Relaxed surfaces of Tb4RuGa12 (Im-3m)

Miller indices refer to the conventional cell with roughly a = 8.6 Å. A slab's termination, or an adsorbate's site, needn't be the most stable one. Unless it was free, the lattice is the bulk crystal's, which may come from another functional.

A (111) slab with C added as an adsorbate (1 C, 72 Ga, 6 Ru and 24 Tb atoms), relaxed in RPBE with the first 67 atoms held:
103
Lattice="12.3549 0 0 0 21.3994 0 0 0 22.9458" pbc="T T F"
Ru 0 0.056 7.245
Ga 0 9.395 7.406
Ga 4.27 16.746 7.41
Ga 8.085 16.746 7.41
Ga 2.07 1.208 7.529
Ga 10.284 1.208 7.529
Ga 1.86 6.056 7.536
Ga 10.495 6.056 7.536
Ga 4.735 6.286 7.517
Ga 7.62 6.286 7.517
Ga 1.665 11.665 7.544
Ga 10.69 11.665 7.544
Ga 3.066 14.086 7.532
Ga 9.289 14.086 7.532
Ga 6.177 19.916 7.53
Ga 0 19.097 7.619
Ga 4.692 0.924 7.661
Ga 7.663 0.924 7.661
Ga 3.145 3.627 7.728
Ga 9.21 3.627 7.728
Tb 3.036 8.888 7.743
Tb 9.319 8.888 7.743
Tb 6.177 14.299 7.732
Ga 1.463 16.875 7.685
Ga 10.892 16.875 7.685
Tb 3.039 19.642 7.738
Tb 9.316 19.642 7.738
Tb 0 3.532 7.758
Ga 6.177 8.761 7.782
Ga 4.512 11.647 7.767
Ga 7.843 11.647 7.767
Tb 6.177 3.619 8.048
Tb 0 14.19 8.003
Ru 0 7.248 8.761
Ru 6.177 17.715 8.752
Ga 4.371 2.556 10.145
Ga 7.984 2.556 10.145
Ga 6.177 5.769 10.061
Ga 1.837 13.164 10.066
Ga 10.518 13.164 10.066
Ga 0 16.263 10.145
Tb 0 0 10.223
Ga 3.162 0 10.223
Tb 6.177 0 10.223
Ga 9.193 0 10.223
Ga 4.623 8.072 10.242
Ga 7.732 8.072 10.242
Tb 0 10.7 10.223
Ga 3.095 10.7 10.223
Tb 6.177 10.7 10.223
Ga 9.26 10.7 10.223
Ga 4.623 13.327 10.203
Ga 7.732 13.327 10.203
Tb 3.129 15.968 10.161
Tb 9.226 15.968 10.161
Ga 1.559 18.603 10.188
Ga 10.796 18.603 10.188
Ga 1.559 2.796 10.258
Ga 10.796 2.796 10.258
Ga 0 5.136 10.301
Tb 3.129 5.431 10.285
Tb 9.226 5.431 10.285
Ga 4.371 18.844 10.301
Ga 7.984 18.844 10.301
Ga 1.837 8.235 10.38
Ga 10.518 8.235 10.38
Ga 6.177 15.63 10.385
Ru 6.177 3.694 11.695
Ru 0 14.143 11.686
Tb 0 7.217 12.442
Tb 6.177 17.766 12.388
Tb 3.031 1.747 12.713
Tb 9.324 1.747 12.713
Ga 1.449 4.52 12.744
Ga 10.906 4.52 12.744
Tb 6.177 7.1 12.717
Ga 4.517 9.753 12.677
Ga 7.838 9.753 12.677
Tb 3.037 12.511 12.706
Tb 9.318 12.511 12.706
Ga 6.177 12.626 12.673
Ga 3.135 17.796 12.689
Ga 9.22 17.796 12.689
Tb 0 17.863 12.7
Ga 0 2.309 12.828
Ga 4.66 20.447 12.753
Ga 7.695 20.447 12.753
Ga 6.177 1.487 12.898
Ga 3.065 7.319 12.92
Ga 9.29 7.319 12.92
Ga 1.67 9.737 12.899
Ga 10.685 9.737 12.899
Ga 4.737 15.112 12.934
Ga 7.618 15.112 12.934
Ga 1.861 15.339 12.901
Ga 10.494 15.339 12.901
Ga 2.044 20.191 12.917
Ga 10.311 20.191 12.917
Ga 4.267 4.653 13.032
Ga 8.088 4.653 13.032
Ga 0 12.003 13.038
Ru 0 21.373 13.63
C 0 21.374 15.303

A (111) slab with C added as an adsorbate (1 C, 72 Ga, 6 Ru and 24 Tb atoms), relaxed in RPBE with the first 67 atoms held:
103
Lattice="12.3549 0 0 0 21.3994 0 0 0 22.9458" pbc="T T F"
Ru 0 0.056 7.245
Ga 0 9.395 7.406
Ga 4.27 16.746 7.41
Ga 8.085 16.746 7.41
Ga 2.07 1.208 7.529
Ga 10.284 1.208 7.529
Ga 1.86 6.056 7.536
Ga 10.495 6.056 7.536
Ga 4.735 6.286 7.517
Ga 7.62 6.286 7.517
Ga 1.665 11.665 7.544
Ga 10.69 11.665 7.544
Ga 3.066 14.086 7.532
Ga 9.289 14.086 7.532
Ga 6.177 19.916 7.53
Ga 0 19.097 7.619
Ga 4.692 0.924 7.661
Ga 7.663 0.924 7.661
Ga 3.145 3.627 7.728
Ga 9.21 3.627 7.728
Tb 3.036 8.888 7.743
Tb 9.319 8.888 7.743
Tb 6.177 14.299 7.732
Ga 1.463 16.875 7.685
Ga 10.892 16.875 7.685
Tb 3.039 19.642 7.738
Tb 9.316 19.642 7.738
Tb 0 3.532 7.758
Ga 6.177 8.761 7.782
Ga 4.512 11.647 7.767
Ga 7.843 11.647 7.767
Tb 6.177 3.619 8.048
Tb 0 14.19 8.003
Ru 0 7.248 8.761
Ru 6.177 17.715 8.752
Ga 4.371 2.556 10.145
Ga 7.984 2.556 10.145
Ga 6.177 5.769 10.061
Ga 1.837 13.164 10.066
Ga 10.518 13.164 10.066
Ga 0 16.263 10.145
Tb 0 0 10.223
Ga 3.162 0 10.223
Tb 6.177 0 10.223
Ga 9.193 0 10.223
Ga 4.623 8.072 10.242
Ga 7.732 8.072 10.242
Tb 0 10.7 10.223
Ga 3.095 10.7 10.223
Tb 6.177 10.7 10.223
Ga 9.26 10.7 10.223
Ga 4.623 13.327 10.203
Ga 7.732 13.327 10.203
Tb 3.129 15.968 10.161
Tb 9.226 15.968 10.161
Ga 1.559 18.603 10.188
Ga 10.796 18.603 10.188
Ga 1.559 2.796 10.258
Ga 10.796 2.796 10.258
Ga 0 5.136 10.301
Tb 3.129 5.431 10.285
Tb 9.226 5.431 10.285
Ga 4.371 18.844 10.301
Ga 7.984 18.844 10.301
Ga 1.837 8.235 10.38
Ga 10.518 8.235 10.38
Ga 6.177 15.63 10.385
Ru 6.189 3.683 11.71
Ru 12.345 14.147 11.685
Tb 0.003 7.22 12.444
Tb 6.167 17.771 12.391
Ga 10.433 20.136 12.548
Ga 0.071 2.333 12.576
Tb 3.022 1.707 12.711
Tb 6.184 7.088 12.716
Ga 4.52 9.745 12.683
Ga 7.835 9.747 12.679
Tb 3.04 12.5 12.703
Tb 9.316 12.511 12.704
Ga 6.175 12.633 12.657
Tb 0.024 17.819 12.716
Ga 3.119 17.751 12.693
Ga 4.692 20.477 12.723
Tb 9.432 1.693 12.823
Ga 1.472 4.564 12.813
Ga 10.929 4.558 12.769
Ga 9.176 17.789 12.766
Ga 7.747 20.379 12.801
Ga 6.226 1.474 12.895
Ga 3.072 7.311 12.926
Ga 9.291 7.325 12.928
Ga 1.671 9.736 12.898
Ga 10.683 9.74 12.903
Ga 4.733 15.108 12.933
Ga 7.61 15.108 12.926
Ga 1.868 15.308 12.9
Ga 10.481 15.343 12.912
Ga 4.262 4.629 13.025
Ga 8.108 4.635 13.033
Ga 12.354 12.001 13.032
Ga 2.177 20.1 13.435
Ru 0.019 21.384 13.378
C 11.392 1.143 14.247

A (111) slab with C added as an adsorbate (1 C, 72 Ga, 6 Ru and 24 Tb atoms), relaxed in RPBE with the first 67 atoms held:
103
Lattice="12.3549 0 0 0 21.3994 0 0 0 22.9458" pbc="T T F"
Ru 0 0.056 7.245
Ga 0 9.395 7.406
Ga 4.27 16.746 7.41
Ga 8.085 16.746 7.41
Ga 2.07 1.208 7.529
Ga 10.284 1.208 7.529
Ga 1.86 6.056 7.536
Ga 10.495 6.056 7.536
Ga 4.735 6.286 7.517
Ga 7.62 6.286 7.517
Ga 1.665 11.665 7.544
Ga 10.69 11.665 7.544
Ga 3.066 14.086 7.532
Ga 9.289 14.086 7.532
Ga 6.177 19.916 7.53
Ga 0 19.097 7.619
Ga 4.692 0.924 7.661
Ga 7.663 0.924 7.661
Ga 3.145 3.627 7.728
Ga 9.21 3.627 7.728
Tb 3.036 8.888 7.743
Tb 9.319 8.888 7.743
Tb 6.177 14.299 7.732
Ga 1.463 16.875 7.685
Ga 10.892 16.875 7.685
Tb 3.039 19.642 7.738
Tb 9.316 19.642 7.738
Tb 0 3.532 7.758
Ga 6.177 8.761 7.782
Ga 4.512 11.647 7.767
Ga 7.843 11.647 7.767
Tb 6.177 3.619 8.048
Tb 0 14.19 8.003
Ru 0 7.248 8.761
Ru 6.177 17.715 8.752
Ga 4.371 2.556 10.145
Ga 7.984 2.556 10.145
Ga 6.177 5.769 10.061
Ga 1.837 13.164 10.066
Ga 10.518 13.164 10.066
Ga 0 16.263 10.145
Tb 0 0 10.223
Ga 3.162 0 10.223
Tb 6.177 0 10.223
Ga 9.193 0 10.223
Ga 4.623 8.072 10.242
Ga 7.732 8.072 10.242
Tb 0 10.7 10.223
Ga 3.095 10.7 10.223
Tb 6.177 10.7 10.223
Ga 9.26 10.7 10.223
Ga 4.623 13.327 10.203
Ga 7.732 13.327 10.203
Tb 3.129 15.968 10.161
Tb 9.226 15.968 10.161
Ga 1.559 18.603 10.188
Ga 10.796 18.603 10.188
Ga 1.559 2.796 10.258
Ga 10.796 2.796 10.258
Ga 0 5.136 10.301
Tb 3.129 5.431 10.285
Tb 9.226 5.431 10.285
Ga 4.371 18.844 10.301
Ga 7.984 18.844 10.301
Ga 1.837 8.235 10.38
Ga 10.518 8.235 10.38
Ga 6.177 15.63 10.385
Ru 6.181 3.698 11.697
Ru 0.001 14.14 11.687
Tb 0.001 7.215 12.443
Tb 6.182 17.768 12.396
Ga 12.235 2.282 12.568
Ga 2.003 20.144 12.555
Tb 9.263 1.745 12.729
Ga 1.398 4.506 12.741
Tb 6.17 7.09 12.717
Ga 7.838 9.744 12.672
Ga 4.519 9.755 12.67
Tb 3.036 12.519 12.705
Tb 9.313 12.502 12.707
Ga 6.173 12.624 12.678
Ga 9.225 17.753 12.693
Tb 12.326 17.905 12.701
Ga 7.661 20.481 12.731
Tb 2.924 1.682 12.822
Ga 10.886 4.568 12.82
Ga 3.174 17.776 12.774
Ga 4.666 20.396 12.79
Ga 6.101 1.487 12.889
Ga 3.069 7.326 12.917
Ga 9.284 7.312 12.924
Ga 1.677 9.741 12.894
Ga 10.678 9.732 12.899
Ga 4.743 15.104 12.931
Ga 7.631 15.117 12.947
Ga 10.501 15.329 12.885
Ga 1.844 15.36 12.897
Ga 4.245 4.622 13.03
Ga 8.089 4.66 13.041
Ga 12.352 11.997 13.037
Ga 10.167 20.127 13.399
Ru 12.35 21.371 13.371
C 1.487 0.228 14.243

A (111) slab (72 Ga, 6 Ru and 24 Tb atoms), relaxed in RPBE with the first 67 atoms held:
102
Lattice="12.3549 0 0 0 21.3994 0 0 0 22.9458" pbc="T T F"
Ru 0 0.056 7.245
Ga 0 9.395 7.406
Ga 4.27 16.746 7.41
Ga 8.085 16.746 7.41
Ga 2.07 1.208 7.529
Ga 10.284 1.208 7.529
Ga 1.86 6.056 7.536
Ga 10.495 6.056 7.536
Ga 4.735 6.286 7.517
Ga 7.62 6.286 7.517
Ga 1.665 11.665 7.544
Ga 10.69 11.665 7.544
Ga 3.066 14.086 7.532
Ga 9.289 14.086 7.532
Ga 6.177 19.916 7.53
Ga 0 19.097 7.619
Ga 4.692 0.924 7.661
Ga 7.663 0.924 7.661
Ga 3.145 3.627 7.728
Ga 9.21 3.627 7.728
Tb 3.036 8.888 7.743
Tb 9.319 8.888 7.743
Tb 6.177 14.299 7.732
Ga 1.463 16.875 7.685
Ga 10.892 16.875 7.685
Tb 3.039 19.642 7.738
Tb 9.316 19.642 7.738
Tb 0 3.532 7.758
Ga 6.177 8.761 7.782
Ga 4.512 11.647 7.767
Ga 7.843 11.647 7.767
Tb 6.177 3.619 8.048
Tb 0 14.19 8.003
Ru 0 7.248 8.761
Ru 6.177 17.715 8.752
Ga 4.371 2.556 10.145
Ga 7.984 2.556 10.145
Ga 6.177 5.769 10.061
Ga 1.837 13.164 10.066
Ga 10.518 13.164 10.066
Ga 0 16.263 10.145
Tb 0 0 10.223
Ga 3.162 0 10.223
Tb 6.177 0 10.223
Ga 9.193 0 10.223
Ga 4.623 8.072 10.242
Ga 7.732 8.072 10.242
Tb 0 10.7 10.223
Ga 3.095 10.7 10.223
Tb 6.177 10.7 10.223
Ga 9.26 10.7 10.223
Ga 4.623 13.327 10.203
Ga 7.732 13.327 10.203
Tb 3.129 15.968 10.161
Tb 9.226 15.968 10.161
Ga 1.559 18.603 10.188
Ga 10.796 18.603 10.188
Ga 1.559 2.796 10.258
Ga 10.796 2.796 10.258
Ga 0 5.136 10.301
Tb 3.129 5.431 10.285
Tb 9.226 5.431 10.285
Ga 4.371 18.844 10.301
Ga 7.984 18.844 10.301
Ga 1.837 8.235 10.38
Ga 10.518 8.235 10.38
Ga 6.177 15.63 10.385
Ru 6.175 3.688 11.696
Ru 12.351 14.154 11.685
Tb 0 7.208 12.442
Tb 6.178 17.782 12.397
Tb 3.038 1.755 12.708
Tb 9.313 1.759 12.708
Tb 6.177 7.098 12.713
Ga 4.512 9.751 12.678
Ga 7.844 9.752 12.679
Tb 3.038 12.511 12.704
Tb 9.318 12.512 12.702
Ga 6.178 12.64 12.664
Ga 3.147 17.757 12.72
Ga 9.213 17.772 12.724
Tb 0.002 17.868 12.689
Ga 12.35 2.296 12.815
Ga 1.463 4.523 12.767
Ga 10.891 4.529 12.769
Ga 4.702 20.483 12.788
Ga 7.657 20.485 12.795
Ga 6.176 1.486 12.918
Ga 3.066 7.314 12.913
Ga 9.287 7.314 12.911
Ga 1.663 9.735 12.902
Ga 10.691 9.733 12.903
Ga 4.734 15.118 12.932
Ga 7.619 15.114 12.928
Ga 1.86 15.339 12.909
Ga 10.492 15.342 12.916
Ga 10.282 20.194 12.925
Ga 4.264 4.653 13.039
Ga 8.085 4.653 13.041
Ga 0 12.005 13.039
Ga 2.094 20.175 12.977
Ru 0.011 21.333 13.175

A (111) slab with O added as an adsorbate (72 Ga, 1 O, 6 Ru and 24 Tb atoms), relaxed in RPBE with the first 67 atoms held:
103
Lattice="12.3549 0 0 0 21.3994 0 0 0 22.9458" pbc="T T F"
Ru 0 0.056 7.245
Ga 0 9.395 7.406
Ga 4.27 16.746 7.41
Ga 8.085 16.746 7.41
Ga 2.07 1.208 7.529
Ga 10.284 1.208 7.529
Ga 1.86 6.056 7.536
Ga 10.495 6.056 7.536
Ga 4.735 6.286 7.517
Ga 7.62 6.286 7.517
Ga 1.665 11.665 7.544
Ga 10.69 11.665 7.544
Ga 3.066 14.086 7.532
Ga 9.289 14.086 7.532
Ga 6.177 19.916 7.53
Ga 0 19.097 7.619
Ga 4.692 0.924 7.661
Ga 7.663 0.924 7.661
Ga 3.145 3.627 7.728
Ga 9.21 3.627 7.728
Tb 3.036 8.888 7.743
Tb 9.319 8.888 7.743
Tb 6.177 14.299 7.732
Ga 1.463 16.875 7.685
Ga 10.892 16.875 7.685
Tb 3.039 19.642 7.738
Tb 9.316 19.642 7.738
Tb 0 3.532 7.758
Ga 6.177 8.761 7.782
Ga 4.512 11.647 7.767
Ga 7.843 11.647 7.767
Tb 6.177 3.619 8.048
Tb 0 14.19 8.003
Ru 0 7.248 8.761
Ru 6.177 17.715 8.752
Ga 4.371 2.556 10.145
Ga 7.984 2.556 10.145
Ga 6.177 5.769 10.061
Ga 1.837 13.164 10.066
Ga 10.518 13.164 10.066
Ga 0 16.263 10.145
Tb 0 0 10.223
Ga 3.162 0 10.223
Tb 6.177 0 10.223
Ga 9.193 0 10.223
Ga 4.623 8.072 10.242
Ga 7.732 8.072 10.242
Tb 0 10.7 10.223
Ga 3.095 10.7 10.223
Tb 6.177 10.7 10.223
Ga 9.26 10.7 10.223
Ga 4.623 13.327 10.203
Ga 7.732 13.327 10.203
Tb 3.129 15.968 10.161
Tb 9.226 15.968 10.161
Ga 1.559 18.603 10.188
Ga 10.796 18.603 10.188
Ga 1.559 2.796 10.258
Ga 10.796 2.796 10.258
Ga 0 5.136 10.301
Tb 3.129 5.431 10.285
Tb 9.226 5.431 10.285
Ga 4.371 18.844 10.301
Ga 7.984 18.844 10.301
Ga 1.837 8.235 10.38
Ga 10.518 8.235 10.38
Ga 6.177 15.63 10.385
Ru 6.179 3.689 11.693
Ru 12.328 14.136 11.68
Tb 0.001 7.205 12.444
Tb 6.166 17.792 12.395
Ga 6.084 12.651 12.577
Tb 3.05 1.772 12.711
Tb 9.305 1.766 12.708
Tb 6.177 7.096 12.714
Ga 7.861 9.717 12.661
Ga 4.508 9.769 12.686
Tb 3.004 12.507 12.702
Ga 3.133 17.786 12.718
Ga 9.225 17.8 12.675
Tb 0.006 17.937 12.684
Ga 0.001 2.285 12.806
Ga 1.462 4.524 12.767
Ga 10.893 4.523 12.769
Tb 9.301 12.558 12.758
Ga 4.702 20.503 12.795
Ga 7.645 20.496 12.79
Ga 6.175 1.494 12.92
Ga 3.069 7.314 12.915
Ga 9.295 7.301 12.924
Ga 1.653 9.731 12.915
Ga 10.688 9.733 12.916
Ga 4.684 15.104 12.923
Ga 1.826 15.349 12.896
Ga 4.273 4.659 13.041
Ga 8.088 4.658 13.04
Ga 12.329 11.999 13.039
Ga 2.098 20.215 12.957
Ga 10.242 20.205 13.006
Ga 10.673 15.427 13.068
Ru 12.348 21.322 13.177
Ga 7.492 15.38 13.254
O 9.112 14.457 13.839

A (111) slab with O added as an adsorbate (72 Ga, 1 O, 6 Ru and 24 Tb atoms), relaxed in RPBE with the first 67 atoms held:
103
Lattice="12.3549 0 0 0 21.3994 0 0 0 22.9458" pbc="T T F"
Ru 0 0.056 7.245
Ga 0 9.395 7.406
Ga 4.27 16.746 7.41
Ga 8.085 16.746 7.41
Ga 2.07 1.208 7.529
Ga 10.284 1.208 7.529
Ga 1.86 6.056 7.536
Ga 10.495 6.056 7.536
Ga 4.735 6.286 7.517
Ga 7.62 6.286 7.517
Ga 1.665 11.665 7.544
Ga 10.69 11.665 7.544
Ga 3.066 14.086 7.532
Ga 9.289 14.086 7.532
Ga 6.177 19.916 7.53
Ga 0 19.097 7.619
Ga 4.692 0.924 7.661
Ga 7.663 0.924 7.661
Ga 3.145 3.627 7.728
Ga 9.21 3.627 7.728
Tb 3.036 8.888 7.743
Tb 9.319 8.888 7.743
Tb 6.177 14.299 7.732
Ga 1.463 16.875 7.685
Ga 10.892 16.875 7.685
Tb 3.039 19.642 7.738
Tb 9.316 19.642 7.738
Tb 0 3.532 7.758
Ga 6.177 8.761 7.782
Ga 4.512 11.647 7.767
Ga 7.843 11.647 7.767
Tb 6.177 3.619 8.048
Tb 0 14.19 8.003
Ru 0 7.248 8.761
Ru 6.177 17.715 8.752
Ga 4.371 2.556 10.145
Ga 7.984 2.556 10.145
Ga 6.177 5.769 10.061
Ga 1.837 13.164 10.066
Ga 10.518 13.164 10.066
Ga 0 16.263 10.145
Tb 0 0 10.223
Ga 3.162 0 10.223
Tb 6.177 0 10.223
Ga 9.193 0 10.223
Ga 4.623 8.072 10.242
Ga 7.732 8.072 10.242
Tb 0 10.7 10.223
Ga 3.095 10.7 10.223
Tb 6.177 10.7 10.223
Ga 9.26 10.7 10.223
Ga 4.623 13.327 10.203
Ga 7.732 13.327 10.203
Tb 3.129 15.968 10.161
Tb 9.226 15.968 10.161
Ga 1.559 18.603 10.188
Ga 10.796 18.603 10.188
Ga 1.559 2.796 10.258
Ga 10.796 2.796 10.258
Ga 0 5.136 10.301
Tb 3.129 5.431 10.285
Tb 9.226 5.431 10.285
Ga 4.371 18.844 10.301
Ga 7.984 18.844 10.301
Ga 1.837 8.235 10.38
Ga 10.518 8.235 10.38
Ga 6.177 15.63 10.385
Ru 6.154 3.71 11.71
Ru 0.008 14.114 11.705
Tb 6.179 17.786 12.396
Tb 0.088 7.261 12.556
Tb 3.031 1.74 12.714
Tb 9.31 1.753 12.712
Ga 1.455 4.457 12.653
Tb 6.203 7.079 12.718
Ga 7.816 9.745 12.679
Ga 4.571 9.779 12.721
Tb 3.051 12.539 12.703
Tb 9.305 12.528 12.706
Ga 6.176 12.645 12.669
Ga 3.15 17.764 12.728
Ga 9.207 17.765 12.722
Tb 12.35 17.882 12.692
Ga 12.333 2.294 12.838
Ga 10.885 4.525 12.764
Ga 10.598 9.766 12.769
Ga 4.692 20.478 12.778
Ga 7.657 20.482 12.786
Ga 6.185 1.491 12.911
Ga 9.292 7.304 12.926
Ga 1.776 9.895 12.944
Ga 4.737 15.139 12.944
Ga 7.623 15.134 12.934
Ga 1.845 15.364 12.899
Ga 10.512 15.356 12.898
Ga 2.074 20.181 12.931
Ga 10.274 20.187 12.939
Ga 8.099 4.632 13.044
Ga 3.267 7.293 12.992
Ga 4.245 4.627 13.11
Ga 12.329 11.984 13.089
Ru 0 21.333 13.194
O 1.656 8.114 13.823

A (111) slab with CO added as an adsorbate (1 C, 72 Ga, 1 O, 6 Ru and 24 Tb atoms), relaxed in RPBE with the first 67 atoms held:
104
Lattice="12.3549 0 0 0 21.3994 0 0 0 22.9458" pbc="T T F"
Ru 0 0.056 7.245
Ga 0 9.395 7.406
Ga 4.27 16.746 7.41
Ga 8.085 16.746 7.41
Ga 2.07 1.208 7.529
Ga 10.284 1.208 7.529
Ga 1.86 6.056 7.536
Ga 10.495 6.056 7.536
Ga 4.735 6.286 7.517
Ga 7.62 6.286 7.517
Ga 1.665 11.665 7.544
Ga 10.69 11.665 7.544
Ga 3.066 14.086 7.532
Ga 9.289 14.086 7.532
Ga 6.177 19.916 7.53
Ga 0 19.097 7.619
Ga 4.692 0.924 7.661
Ga 7.663 0.924 7.661
Ga 3.145 3.627 7.728
Ga 9.21 3.627 7.728
Tb 3.036 8.888 7.743
Tb 9.319 8.888 7.743
Tb 6.177 14.299 7.732
Ga 1.463 16.875 7.685
Ga 10.892 16.875 7.685
Tb 3.039 19.642 7.738
Tb 9.316 19.642 7.738
Tb 0 3.532 7.758
Ga 6.177 8.761 7.782
Ga 4.512 11.647 7.767
Ga 7.843 11.647 7.767
Tb 6.177 3.619 8.048
Tb 0 14.19 8.003
Ru 0 7.248 8.761
Ru 6.177 17.715 8.752
Ga 4.371 2.556 10.145
Ga 7.984 2.556 10.145
Ga 6.177 5.769 10.061
Ga 1.837 13.164 10.066
Ga 10.518 13.164 10.066
Ga 0 16.263 10.145
Tb 0 0 10.223
Ga 3.162 0 10.223
Tb 6.177 0 10.223
Ga 9.193 0 10.223
Ga 4.623 8.072 10.242
Ga 7.732 8.072 10.242
Tb 0 10.7 10.223
Ga 3.095 10.7 10.223
Tb 6.177 10.7 10.223
Ga 9.26 10.7 10.223
Ga 4.623 13.327 10.203
Ga 7.732 13.327 10.203
Tb 3.129 15.968 10.161
Tb 9.226 15.968 10.161
Ga 1.559 18.603 10.188
Ga 10.796 18.603 10.188
Ga 1.559 2.796 10.258
Ga 10.796 2.796 10.258
Ga 0 5.136 10.301
Tb 3.129 5.431 10.285
Tb 9.226 5.431 10.285
Ga 4.371 18.844 10.301
Ga 7.984 18.844 10.301
Ga 1.837 8.235 10.38
Ga 10.518 8.235 10.38
Ga 6.177 15.63 10.385
Ru 6.177 3.681 11.685
Ru 0 14.154 11.681
Tb 0 7.207 12.442
Tb 6.177 17.776 12.391
Tb 3.031 1.748 12.72
Tb 9.324 1.748 12.72
Tb 6.177 7.1 12.715
Ga 4.512 9.749 12.68
Ga 7.843 9.749 12.68
Tb 3.038 12.509 12.705
Tb 9.317 12.509 12.705
Ga 6.177 12.638 12.669
Ga 3.139 17.784 12.708
Ga 9.216 17.784 12.708
Tb 0 17.863 12.708
Ga 1.455 4.512 12.752
Ga 10.9 4.512 12.752
Ga 4.675 20.461 12.77
Ga 7.68 20.461 12.77
Ga 6.177 1.485 12.91
Ga 0 2.284 12.943
Ga 3.065 7.31 12.916
Ga 9.29 7.31 12.916
Ga 1.663 9.734 12.9
Ga 10.692 9.734 12.9
Ga 4.733 15.116 12.935
Ga 7.622 15.116 12.935
Ga 1.863 15.338 12.905
Ga 10.492 15.338 12.905
Ga 4.271 4.649 13.03
Ga 8.084 4.649 13.03
Ga 0 12.006 13.032
Ga 2.052 20.188 13.057
Ga 10.303 20.188 13.057
Ru 0 21.347 13.533
C 0 0.014 15.387
O 0 0.061 16.561

A (111) slab with CO added as an adsorbate (1 C, 72 Ga, 1 O, 6 Ru and 24 Tb atoms), relaxed in RPBE with the first 67 atoms held:
104
Lattice="12.3549 0 0 0 21.3994 0 0 0 22.9458" pbc="T T F"
Ru 0 0.056 7.245
Ga 0 9.395 7.406
Ga 4.27 16.746 7.41
Ga 8.085 16.746 7.41
Ga 2.07 1.208 7.529
Ga 10.284 1.208 7.529
Ga 1.86 6.056 7.536
Ga 10.495 6.056 7.536
Ga 4.735 6.286 7.517
Ga 7.62 6.286 7.517
Ga 1.665 11.665 7.544
Ga 10.69 11.665 7.544
Ga 3.066 14.086 7.532
Ga 9.289 14.086 7.532
Ga 6.177 19.916 7.53
Ga 0 19.097 7.619
Ga 4.692 0.924 7.661
Ga 7.663 0.924 7.661
Ga 3.145 3.627 7.728
Ga 9.21 3.627 7.728
Tb 3.036 8.888 7.743
Tb 9.319 8.888 7.743
Tb 6.177 14.299 7.732
Ga 1.463 16.875 7.685
Ga 10.892 16.875 7.685
Tb 3.039 19.642 7.738
Tb 9.316 19.642 7.738
Tb 0 3.532 7.758
Ga 6.177 8.761 7.782
Ga 4.512 11.647 7.767
Ga 7.843 11.647 7.767
Tb 6.177 3.619 8.048
Tb 0 14.19 8.003
Ru 0 7.248 8.761
Ru 6.177 17.715 8.752
Ga 4.371 2.556 10.145
Ga 7.984 2.556 10.145
Ga 6.177 5.769 10.061
Ga 1.837 13.164 10.066
Ga 10.518 13.164 10.066
Ga 0 16.263 10.145
Tb 0 0 10.223
Ga 3.162 0 10.223
Tb 6.177 0 10.223
Ga 9.193 0 10.223
Ga 4.623 8.072 10.242
Ga 7.732 8.072 10.242
Tb 0 10.7 10.223
Ga 3.095 10.7 10.223
Tb 6.177 10.7 10.223
Ga 9.26 10.7 10.223
Ga 4.623 13.327 10.203
Ga 7.732 13.327 10.203
Tb 3.129 15.968 10.161
Tb 9.226 15.968 10.161
Ga 1.559 18.603 10.188
Ga 10.796 18.603 10.188
Ga 1.559 2.796 10.258
Ga 10.796 2.796 10.258
Ga 0 5.136 10.301
Tb 3.129 5.431 10.285
Tb 9.226 5.431 10.285
Ga 4.371 18.844 10.301
Ga 7.984 18.844 10.301
Ga 1.837 8.235 10.38
Ga 10.518 8.235 10.38
Ga 6.177 15.63 10.385
Ru 6.173 3.681 11.694
Ru 12.351 14.148 11.683
Tb 0.003 7.216 12.444
Tb 6.179 17.769 12.387
Tb 9.296 1.736 12.723
Ga 12.277 2.293 12.654
Ga 1.425 4.514 12.727
Tb 6.176 7.097 12.716
Ga 7.841 9.745 12.676
Ga 4.521 9.755 12.683
Tb 3.038 12.513 12.705
Tb 9.317 12.508 12.704
Ga 6.177 12.634 12.672
Ga 9.229 17.802 12.697
Tb 12.333 17.847 12.708
Ga 1.971 20.149 12.681
Ga 7.708 20.454 12.734
Tb 2.977 1.716 12.815
Ga 10.887 4.56 12.796
Ga 3.166 17.769 12.755
Ga 4.636 20.416 12.751
Ga 6.15 1.472 12.899
Ga 3.07 7.323 12.922
Ga 9.288 7.314 12.922
Ga 1.67 9.741 12.897
Ga 10.686 9.735 12.9
Ga 4.74 15.107 12.928
Ga 7.628 15.124 12.941
Ga 1.855 15.338 12.906
Ga 10.485 15.334 12.902
Ga 4.259 4.643 13.03
Ga 8.077 4.648 13.033
Ga 0.001 12.004 13.036
Ga 10.305 20.182 13.239
Ru 0.082 0.027 13.467
C 1.229 0.711 14.726
O 2.124 1.242 15.335
